Relaxed point defects in AgVOF4 (P21/c)

Each is one defect in a periodic cell, named by the atoms that it adds and removes. Nearby atoms may have rearranged, and its site needn't be the most stable one. Unless it was free, the lattice is the bulk crystal's, which may come from another functional.

V in place of one O atom (Ag16F64O15V17, charge +2, atomic moments summing to 2.9 μB), loosely relaxed in r2SCAN:
112
Lattice="-10.8784 0 -0.0795 -5.4392 9.8249 -0.0398 2.1362 0 -13.6452" pbc="T T T"
F -6.728 1.284 -12.962
O -7.979 8.816 -12.957
F -12.118 6.24 -12.912
F -6.729 6.276 -12.899
O -13.404 8.718 -12.928
F -1.257 1.352 -12.806
O -7.927 3.854 -12.818
O -2.466 3.884 -12.678
Ag -9.798 2.261 -12.596
Ag -4.405 2.272 -12.569
Ag -4.408 7.12 -12.484
Ag -9.768 7.216 -12.528
F -5.404 4.361 -12.049
F -10.889 9.211 -12.045
F -5.495 9.166 -11.978
F -10.874 4.253 -11.864
V -12.61 9.708 -11.926
V -7.198 9.717 -11.865
V -7.137 4.856 -11.82
V -1.669 4.908 -11.718
F -8.483 0.905 -11.18
F -3.069 0.955 -11.154
F -8.492 5.852 -11.189
F -3.033 5.833 -11.02
F -0.314 1.491 -10.362
F -5.864 1.564 -10.426
F -11.399 6.309 -10.418
F -5.887 6.372 -10.42
F -7.113 3.924 -10.26
F -7.361 8.734 -10.337
F -12.663 8.782 -10.339
F -1.724 3.907 -10.036
F -10.088 8.272 -9.565
F -4.582 3.561 -9.395
F -4.883 8.444 -9.367
F -10.127 3.701 -9.23
V -0.654 2.636 -9.011
V -5.954 2.507 -8.878
V -6.175 7.247 -8.858
V -11.432 7.289 -8.873
F -7.685 1.976 -8.656
F -7.782 6.543 -8.698
F -2.209 1.852 -8.61
F -13.157 6.802 -8.642
Ag -14.079 9.69 -8.548
Ag -8.906 9.747 -8.215
O -5.183 1.503 -7.859
F -11.851 8.766 -7.854
Ag -3.435 4.834 -7.828
O -10.671 6.361 -7.81
O -5.312 6.413 -7.767
F -6.823 8.659 -7.815
O -10.588 1.625 -7.676
F -6.437 3.877 -7.718
F -1.046 3.703 -7.341
Ag -8.719 3.928 -7.023
Ag -5.142 9.399 -6.404
F -7.883 1.033 -6.17
V -10.878 2.516 -6.237
F -2.296 5.821 -5.95
F -7.923 6.1 -5.972
O -14.282 8.207 -6.011
Ag -5.541 0.073 -5.88
F -1.953 1.375 -5.933
O -9.005 8.55 -5.888
O -3.651 3.402 -5.744
Ag -5.535 5.211 -5.694
Ag -10.707 5.4 -5.683
F -6.463 3.087 -5.162
F -11.825 7.765 -5.227
F -6.474 7.971 -5.146
F -9.954 1.607 -4.851
V -8.057 2.304 -4.889
F -11.974 3.35 -4.911
V -13.546 7.25 -4.946
V -8.209 7.554 -4.902
V -2.885 2.436 -4.714
F -4.147 1.257 -4.354
F -4.062 6.306 -4.217
F -9.52 6.598 -4.101
F -7.052 0.948 -3.777
F -12.326 5.858 -3.576
F -6.858 5.869 -3.564
F -1.607 1.154 -3.46
F -8.507 3.309 -3.502
F -13.599 8.276 -3.427
F -8.146 8.478 -3.329
F -2.969 3.361 -3.194
F -11.078 8.951 -2.81
F -5.62 9.019 -2.705
F -5.599 3.934 -2.612
F -11.053 3.981 -2.546
V -7.009 0.039 -2.065
F -8.719 0.618 -1.985
V -6.891 5.013 -1.954
V -1.539 0.117 -1.927
V -12.358 5.049 -1.92
F -8.602 5.526 -1.809
F -3.269 0.605 -1.686
F -3.186 5.602 -1.726
Ag -9.673 7.613 -1.37
Ag -4.333 7.621 -1.321
Ag -9.718 2.65 -1.184
O -6.24 1.092 -1.121
Ag -4.314 2.668 -1.06
F -7.379 3.57 -0.951
O -11.547 6.079 -0.975
F -12.834 8.54 -0.962
O -0.741 1.094 -0.915
O -6.092 5.981 -0.936
F -7.322 8.508 -0.905
F -1.949 3.687 -0.736

V in place of one O atom (Ag16F64O15V17, charge +4, atomic moments summing to 2.8 μB), loosely relaxed in r2SCAN:
112
Lattice="-10.8784 0 -0.0795 -5.4392 9.8249 -0.0398 2.1362 0 -13.6452" pbc="T T T"
F -6.786 1.243 -12.958
F -12.254 6.174 -12.972
O -8.068 8.789 -12.958
F -1.322 1.316 -12.893
F -6.816 6.232 -12.877
O -13.461 8.692 -12.835
Ag -9.86 2.253 -12.607
O -7.987 3.816 -12.61
O -2.522 3.789 -12.61
Ag -4.466 2.276 -12.478
Ag -4.425 7.087 -12.502
Ag -9.876 7.193 -12.493
F -5.547 9.136 -12.052
F -10.914 4.282 -11.895
F -5.471 4.356 -11.93
F -10.944 9.235 -11.92
V -12.669 9.709 -11.866
V -7.234 9.709 -11.925
V -7.182 4.886 -11.703
V -1.729 4.874 -11.715
F -8.525 0.945 -11.129
F -3.063 0.938 -11.103
F -8.536 5.898 -11.075
F -3.093 5.786 -11.01
F -11.454 6.405 -10.522
F -0.405 1.477 -10.442
F -5.898 1.713 -10.394
F -5.923 6.457 -10.438
F -7.336 8.748 -10.352
F -12.733 8.83 -10.243
F -1.663 3.948 -9.967
F -7.119 4.102 -10.024
F -10.172 8.312 -9.566
F -4.806 8.54 -9.495
F -10.024 3.557 -9.442
F -4.532 3.62 -9.344
V -0.598 2.602 -9.061
V -11.513 7.293 -8.921
V -6.136 7.434 -8.944
V -5.883 2.567 -8.799
F -13.211 6.734 -8.712
F -7.8 6.839 -8.681
Ag -3.405 0.038 -8.59
Ag -8.713 0.091 -8.557
F -2.167 1.984 -8.5
F -7.627 2.09 -8.539
Ag -8.603 4.776 -8.046
O -5.084 1.468 -7.901
O -10.688 6.295 -7.947
F -6.721 8.907 -7.9
O -10.492 1.526 -7.788
O -5.328 6.587 -7.82
F -11.946 8.688 -7.797
Ag -3.459 4.902 -7.731
F -6.222 3.855 -7.485
F -11.568 3.625 -7.361
Ag -5.013 8.914 -6.468
V -10.831 2.19 -6.253
F -13.122 6.102 -6.073
Ag -10.638 9.762 -6.146
F -1.695 1.352 -5.973
F -7.258 1.536 -6.043
F -7.901 5.804 -5.939
O -8.958 8.258 -5.878
F -9.22 3.15 -5.823
O -3.403 3.456 -5.778
Ag -10.765 5.525 -5.811
O -13.97 8.617 -5.768
Ag -5.462 5.223 -5.635
F -6.443 7.701 -5.183
F -11.649 7.859 -4.996
F -9.83 1.079 -4.855
F -11.761 3.26 -4.902
V -8.176 7.294 -4.855
V -13.397 7.423 -4.831
V -2.704 2.469 -4.715
F -3.976 1.263 -4.552
V -8.161 1.905 -4.606
F -4.017 6.508 -4.309
F -9.494 6.339 -4.079
F -6.837 0.855 -3.765
F -8.05 3.278 -3.551
F -12.351 5.843 -3.599
F -1.546 1.106 -3.504
F -6.841 5.797 -3.522
F -8.121 8.304 -3.352
F -2.91 3.347 -3.21
F -13.514 8.276 -3.21
F -5.588 8.987 -2.692
F -5.601 3.834 -2.595
F -11.028 4.017 -2.489
F -11.1 8.898 -2.495
F -8.639 0.916 -2.249
V -7.049 0.036 -1.912
V -1.532 0.073 -1.94
V -6.907 4.907 -1.92
V -12.385 5.066 -1.923
F -3.26 0.567 -1.789
F -8.619 5.416 -1.792
F -3.233 5.556 -1.799
Ag -9.641 7.497 -1.289
Ag -4.442 7.509 -1.253
Ag -4.297 2.648 -1.061
O -6.287 1.095 -0.974
Ag -9.807 2.71 -1.007
O -11.648 6.133 -0.956
O -0.774 1.066 -0.915
F -7.406 3.493 -0.89
O -6.126 5.877 -0.891
F -7.324 8.466 -0.923
F -1.978 3.69 -0.753
F -13.136 8.709 -0.78
